Relaxed structures: LaInO3/PbZrO3 on NdScO3(001)

Each layer is strained to the substrate's lattice, and an alloy is one ordered cell. In a superlattice, the layers' middles were held while the interfaces relaxed.

Bulk LaInO3, strained in its (001) plane, started from a⁻a⁻c⁻ tilts (LaInO3), relaxed in r2SCAN:
{"group": "C2/c", "cell": {"a": 10.295, "b": 5.683, "c": 5.683, "beta": 123.5}, "sites": [["In", "4c", 0.25, 0.25, 0], ["La", "4e", 0, 0.2295, 0.25], ["O", "4e", 0, 0.3636, 0.75], ["O", "8f", 0.179, 0.0001, 0.6789]]}

A superlattice of the two layers (11 In, 11 La, 72 O, 13 Pb and 13 Zr atoms), relaxed in r2SCAN:
120
Lattice="5.683 0 0 0 5.683 0 0 0 51.0063" pbc="T T T"
In 0.017 5.639 0.008
O 4.012 1.223 0.526
O 4.474 4.009 0.535
La 5.623 2.573 2.134
O 2.297 2.998 2.098
La 2.905 5.44 2.139
O 0.577 0.173 2.168
O 3.97 1.139 3.749
O 4.548 3.975 3.737
In 2.852 2.843 4.269
In 5.674 5.68 4.269
O 1.127 1.718 4.767
O 1.72 4.553 4.766
La 2.76 0.257 6.387
O 3.452 2.635 6.392
La 0.083 3.097 6.388
O 5.075 5.477 6.389
O 1.13 1.707 7.992
O 1.711 4.549 7.992
In 0 0 8.515
In 2.841 2.841 8.515
O 3.972 1.134 9.037
O 4.553 3.976 9.037
O 0.609 0.204 10.643
La 5.601 2.583 10.643
O 2.232 3.046 10.643
La 2.923 5.425 10.643
O 3.972 1.134 12.25
O 4.553 3.976 12.25
In 0 0 12.772
In 2.841 2.841 12.772
O 1.13 1.707 13.294
O 1.711 4.549 13.294
La 2.76 0.258 14.9
O 3.451 2.637 14.9
La 0.082 3.1 14.9
O 5.074 5.479 14.9
O 1.131 1.703 16.498
O 1.71 4.547 16.505
In 5.678 0 17.03
In 2.842 2.837 17.03
O 3.964 1.126 17.554
O 4.55 3.975 17.569
O 0.597 0.193 19.153
La 5.601 2.587 19.191
O 2.239 3.04 19.151
La 2.911 5.412 19.155
O 3.96 1.128 20.761
O 4.537 3.965 20.848
In 5.68 0.007 21.279
In 2.817 2.801 21.292
O 1.007 1.799 21.678
O 1.669 4.512 21.756
Pb 2.792 0.091 23.347
La 0.056 3.095 23.356
O 3.354 2.84 23.477
O 5.249 5.541 23.483
O 1.101 1.747 25.17
O 1.623 4.485 25.162
Zr 5.661 0.05 25.533
Zr 2.866 2.848 25.512
O 4.562 3.975 25.787
O 3.963 1.145 25.867
O 0.356 0.013 27.659
Pb 0.003 2.807 27.659
O 2.495 2.905 27.657
Pb 2.845 5.592 27.701
O 3.959 1.125 29.545
O 4.559 3.974 29.544
Zr 0.011 0.012 29.776
Zr 2.832 2.847 29.771
O 1.12 1.726 30.012
O 1.723 4.567 30.018
Pb 2.867 0.105 31.914
O 3.169 2.798 31.902
Pb 5.656 2.952 31.913
O 5.359 5.637 31.902
O 1.117 1.723 33.807
O 1.724 4.564 33.807
Zr 0 0 34.027
Zr 2.841 2.841 34.027
O 3.959 1.119 34.247
O 4.566 3.96 34.247
O 0.322 0.046 36.149
Pb 0.024 2.739 36.149
O 2.519 2.888 36.149
Pb 2.818 5.58 36.149
O 3.959 1.119 38.052
O 4.566 3.96 38.052
Zr 0 0 38.272
Zr 2.841 2.841 38.272
O 1.117 1.723 38.492
O 1.724 4.564 38.492
Pb 2.865 0.103 40.394
O 3.164 2.795 40.394
Pb 5.659 2.944 40.394
O 5.361 5.637 40.394
O 1.112 1.728 42.296
O 1.726 4.569 42.29
Zr 2.839 2.841 42.516
Zr 0.001 5.679 42.52
O 3.961 1.126 42.737
O 4.559 3.966 42.733
O 0.335 0.07 44.636
Pb 0.02 2.7 44.635
O 2.502 2.906 44.636
Pb 2.819 5.564 44.632
O 3.991 1.164 46.485
O 4.533 3.998 46.521
Zr 2.849 2.826 46.751
Zr 5.672 5.657 46.77
O 1.114 1.74 46.962
O 1.733 4.581 46.984
O 5.354 0.168 48.857
Pb 0.011 2.692 48.877
O 3.141 2.875 48.897
Pb 2.824 5.627 48.881
O 1.075 1.806 50.828
O 1.843 4.631 50.814
Zr 2.817 2.819 50.999
